Relaxed structures: GaAs0.8125P0.1875/In0.25Al0.75P on GaAs(001)

Each layer is strained to the substrate's lattice, and an alloy is one quasirandom cell.

A superlattice of the two layers (Al17As20Ga24In7P28), relaxed in r2SCAN:
96
Lattice="7.9917 0 0 0 7.9917 0 0 0 33.1346" pbc="T T T"
Ga 4.033 0.004 0.705
Ga 4.032 3.993 0.745
Ga 7.953 4.005 0.714
Ga 7.954 7.984 0.704
As 1.993 4.002 2.093
As 1.999 7.987 2.076
As 5.997 4.004 2.173
As 5.991 7.985 2.155
Ga 1.992 1.996 3.488
Ga 5.998 1.995 3.539
Ga 2.036 5.998 3.518
Ga 5.954 5.998 3.573
As 0.012 1.996 4.928
As 3.982 1.998 4.903
As 0.012 5.997 4.922
P 3.982 5.995 4.898
Ga 0.006 4 6.33
Ga 3.989 4.043 6.261
Ga 3.988 7.946 6.26
Ga 0.006 7.989 6.33
As 2.022 4.004 7.708
As 5.969 4.004 7.698
As 2.02 7.985 7.703
As 5.97 7.985 7.693
Ga 2.052 1.995 9.102
Ga 5.94 1.995 9.101
Ga 2.046 5.998 9.114
Ga 5.947 5.998 9.112
As 0.003 1.995 10.471
P 3.994 1.989 10.458
As 0.003 5.997 10.471
P 3.994 6.003 10.459
Ga 3.992 3.996 11.749
Ga 3.993 0 11.792
Ga 0.007 4.003 11.874
Ga 0.007 7.985 11.885
As 2.048 4.004 13.226
As 5.948 4.003 13.197
As 5.966 7.984 13.236
As 2.03 7.983 13.264
Ga 2.042 2.013 14.641
Ga 5.958 2.014 14.601
Ga 5.921 5.977 14.636
Ga 2.08 5.977 14.68
As 7.974 2.099 15.958
As 7.973 5.894 15.961
As 4.023 1.997 16.083
P 4.026 5.992 16.078
Al 4.031 4.037 17.449
In 7.944 0.001 17.457
Al 7.952 3.997 17.47
Al 4.037 7.948 17.453
P 1.999 4.003 18.68
P 2.098 7.984 18.763
P 5.888 0.001 18.944
P 5.985 3.995 18.86
In 2.021 2.017 20.238
Al 5.969 2.011 20.246
Al 5.979 5.98 20.221
In 2.009 5.974 20.252
P 7.874 5.993 21.636
P 4.094 2.006 21.693
P 7.894 1.997 21.652
P 4.113 5.983 21.659
Al 4.039 4.011 22.961
Al 7.94 4.008 22.952
Al 4.042 7.974 22.966
Al 7.944 7.978 22.956
P 2.003 4.092 24.181
P 1.996 7.894 24.206
P 5.995 0 24.341
P 5.981 3.994 24.317
In 2.019 2.01 25.633
Al 5.979 2.012 25.636
Al 2.014 5.978 25.618
Al 5.982 5.979 25.631
P 7.983 5.896 26.902
P 7.882 2.094 26.996
P 4.012 5.994 26.986
P 4.112 1.996 27.079
Al 4.043 4.014 28.348
Al 7.942 4.017 28.347
Al 4.049 7.973 28.356
In 7.933 7.967 28.358
P 1.996 3.998 29.549
P 2.098 0 29.647
P 5.992 4.017 29.764
P 5.888 7.977 29.862
In 2.01 2.026 31.12
Al 5.977 2.02 31.126
In 2.017 5.969 31.121
Al 5.973 5.975 31.15
P 7.891 2.003 32.533
P 7.898 5.99 32.526
P 4.094 2.021 32.556
P 4.089 5.973 32.57
